Relaxed structures from a DFT study of these cases:
- Si in place of one Mo atom 0.1 Å below the Mo/Si-terminated tetragonal MoSi2(110) surface
- Si in place of one Mo atom 2.3 Å below the Mo/Si-terminated tetragonal MoSi2(110) surface
- Si in place of one Mo atom 4.6 Å below the Mo/Si-terminated tetragonal MoSi2(110) surface

They can include metastable forms, forms that only their symmetry keeps from distorting, and reference structures, such as a clean host or a free molecule. Many lattices were held, and may come from another functional. Learned potentials proposed many of the starting structures, and made any amorphous part.

A slab (17 Mo and 37 Si atoms), relaxed in rev-vdW-DF2 with the first 18 atoms held:
54
Lattice="7.8727 0 0 -3.9298 6.8142 0 0 0 24.9" pbc="T T F"
Si -0.647 1.121 5.5
Mo 1.969 1.136 5.5
Si 4.585 1.15 5.5
Mo -1.965 3.407 5.5
Si 0.651 3.421 5.5
Si 3.292 3.393 5.5
Si -3.283 5.693 5.5
Si -0.642 5.664 5.5
Mo 1.974 5.678 5.5
Mo 0 0 7.773
Si 2.616 0.014 7.773
Si -1.318 2.286 7.773
Si 1.322 2.257 7.773
Mo 3.938 2.271 7.773
Si -2.612 4.529 7.773
Mo 0.004 4.543 7.773
Si 2.62 4.557 7.773
Si 1.327 6.8 7.773
Si -0.645 1.124 10.045
Mo 1.97 1.136 10.049
Si 4.587 1.147 10.033
Si 0.649 3.419 10.045
Si 3.29 3.395 10.033
Mo 5.907 3.406 10.049
Si -3.28 5.693 10.045
Si -0.645 5.663 10.045
Mo 1.974 5.678 10.047
Mo 0.015 0.008 12.334
Si 2.62 0.008 12.317
Si -1.315 2.279 12.318
Si 1.319 2.263 12.317
Mo 3.939 2.271 12.309
Si -2.615 4.534 12.317
Mo -0.011 4.534 12.334
Si 2.619 4.559 12.303
Si 1.328 6.798 12.303
Si 4.603 1.118 14.514
Si 3.274 3.424 14.514
Si -0.644 1.128 14.623
Mo 1.989 1.147 14.605
Si 0.649 3.414 14.621
Mo 5.887 3.395 14.607
Si -3.276 5.691 14.623
Si -0.649 5.666 14.622
Mo 1.974 5.678 14.556
Si 3.949 2.276 16.678
Mo 0.026 4.554 16.757
Mo 3.924 6.803 16.759
Si 1.24 2.203 16.929
Si -1.233 2.341 16.935
Si -2.519 4.577 16.934
Si 2.597 4.6 16.865
Si -1.4 6.788 16.931
Si 1.354 6.756 16.865

A slab (17 Mo and 37 Si atoms), relaxed in rev-vdW-DF2 with the first 18 atoms held:
54
Lattice="7.8727 0 0 -3.9298 6.8142 0 0 0 24.9" pbc="T T F"
Si -0.647 1.121 5.5
Mo 1.969 1.136 5.5
Si 4.585 1.15 5.5
Mo -1.965 3.407 5.5
Si 0.651 3.421 5.5
Si 3.292 3.393 5.5
Si -3.283 5.693 5.5
Si -0.642 5.664 5.5
Mo 1.974 5.678 5.5
Mo 0 0 7.773
Si 2.616 0.014 7.773
Si -1.318 2.286 7.773
Si 1.322 2.257 7.773
Mo 3.938 2.271 7.773
Si -2.612 4.529 7.773
Mo 0.004 4.543 7.773
Si 2.62 4.557 7.773
Si 1.327 6.8 7.773
Mo 1.975 1.139 10.04
Si 4.596 1.149 10.039
Mo -1.965 3.407 10.024
Si 0.647 3.412 10.039
Si 3.296 3.402 10.039
Si -0.653 5.665 10.038
Mo 1.969 5.675 10.04
Si -0.649 1.125 10.075
Si -3.281 5.689 10.074
Si 5.254 0.003 12.311
Si 1.309 2.268 12.311
Mo 3.929 2.266 12.289
Mo 0.014 4.548 12.289
Si 2.634 4.545 12.311
Mo -3.929 6.813 12.34
Si -1.31 6.811 12.311
Si -1.339 2.322 12.375
Si -2.59 4.491 12.371
Mo 1.943 1.12 14.543
Mo 2 5.694 14.543
Si 4.55 1.137 14.578
Si 0.68 3.445 14.579
Si 3.254 3.368 14.579
Si -0.602 5.685 14.579
Si -0.644 1.118 14.673
Si -3.289 5.703 14.675
Si -1.975 3.424 15.375
Mo 3.978 2.297 16.722
Mo -0.037 4.521 16.722
Mo -0.002 0.003 16.833
Si 2.615 0.03 16.903
Si 1.334 2.253 16.901
Si 2.606 4.566 16.903
Si 1.325 6.788 16.901
Si -1.266 2.195 17.449
Si 5.204 4.626 17.462

A slab (17 Mo and 37 Si atoms), relaxed in rev-vdW-DF2 with the first 18 atoms held:
54
Lattice="7.8727 0 0 -3.9298 6.8142 0 0 0 24.9" pbc="T T F"
Si -0.647 1.121 5.5
Mo 1.969 1.136 5.5
Si 4.585 1.15 5.5
Mo -1.965 3.407 5.5
Si 0.651 3.421 5.5
Si 3.292 3.393 5.5
Si -3.283 5.693 5.5
Si -0.642 5.664 5.5
Mo 1.974 5.678 5.5
Mo 0 0 7.773
Si 2.616 0.014 7.773
Si -1.318 2.286 7.773
Si 1.322 2.257 7.773
Mo 3.938 2.271 7.773
Si -2.612 4.529 7.773
Mo 0.004 4.543 7.773
Si 2.62 4.557 7.773
Si 1.327 6.8 7.773
Mo 1.977 1.142 10.034
Si 4.598 1.154 10.047
Mo -1.966 3.41 10.027
Si 0.644 3.411 10.04
Si 3.296 3.402 10.041
Si -0.653 5.667 10.034
Mo 1.965 5.676 10.038
Si -0.653 1.133 10.074
Si 4.593 5.686 10.064
Si 2.628 0.007 12.303
Si 5.254 0.001 12.307
Si 1.316 2.266 12.298
Mo 3.936 2.277 12.308
Si 2.624 4.54 12.313
Mo 0.009 4.55 12.287
Mo 3.948 6.804 12.297
Si -2.591 4.5 12.35
Si -1.334 2.32 12.465
Mo 1.947 1.118 14.534
Si 7.209 1.122 14.614
Si 4.609 1.197 14.6
Si 0.58 3.41 14.552
Si 3.276 3.367 14.605
Si -0.611 5.676 14.551
Mo 1.991 5.676 14.552
Si 4.539 5.765 14.565
Si 5.367 4.329 16.277
Mo -0.055 4.511 16.669
Si 2.627 0 16.814
Mo 3.927 2.295 16.784
Mo 3.961 6.75 16.801
Si 1.274 2.197 16.874
Si 6.585 2.193 16.934
Si 2.403 4.501 16.874
Si 1.25 6.774 16.879
Si 4.177 4.566 18.329

A slab (17 Mo and 37 Si atoms), relaxed in rev-vdW-DF2 with the first 18 atoms held:
54
Lattice="7.8727 0 0 -3.9298 6.8142 0 0 0 24.9" pbc="T T F"
Si -0.647 1.121 5.5
Mo 1.969 1.136 5.5
Si 4.585 1.15 5.5
Mo -1.965 3.407 5.5
Si 0.651 3.421 5.5
Si 3.292 3.393 5.5
Si -3.283 5.693 5.5
Si -0.642 5.664 5.5
Mo 1.974 5.678 5.5
Mo 0 0 7.773
Si 2.616 0.014 7.773
Si -1.318 2.286 7.773
Si 1.322 2.257 7.773
Mo 3.938 2.271 7.773
Si -2.612 4.529 7.773
Mo 0.004 4.543 7.773
Si 2.62 4.557 7.773
Si 1.327 6.8 7.773
Mo 1.962 1.131 10.041
Si 7.214 1.126 10.043
Si 4.569 1.178 10.033
Mo -1.958 3.411 10.041
Si 0.663 3.417 10.043
Si 3.308 3.365 10.033
Si -0.64 5.677 10.043
Si 4.588 5.68 10.043
Mo 1.974 5.678 10.074
Si 1.282 2.23 12.315
Si -1.278 2.313 12.315
Si -2.568 4.55 12.315
Mo 0.02 4.552 12.325
Si -1.358 6.806 12.315
Mo 3.927 6.805 12.325
Si 2.61 4.575 12.369
Si 1.337 6.782 12.369
Si 3.937 2.271 12.863
Mo 2.021 1.166 14.562
Mo 5.856 3.377 14.562
Mo 1.973 5.678 14.622
Si -0.632 1.129 14.656
Si 0.636 3.414 14.656
Si -3.269 5.702 14.656
Si -0.657 5.655 14.656
Si 4.625 1.08 14.912
Si 3.251 3.463 14.912
Mo 0.038 0.022 16.77
Mo -0.035 4.52 16.77
Mo 3.938 2.271 16.911
Si 2.598 0.022 16.993
Si 1.32 2.238 16.993
Si -1.317 2.305 16.993
Si -2.594 4.52 16.993
Si 2.589 4.612 17.062
Si 1.358 6.745 17.062
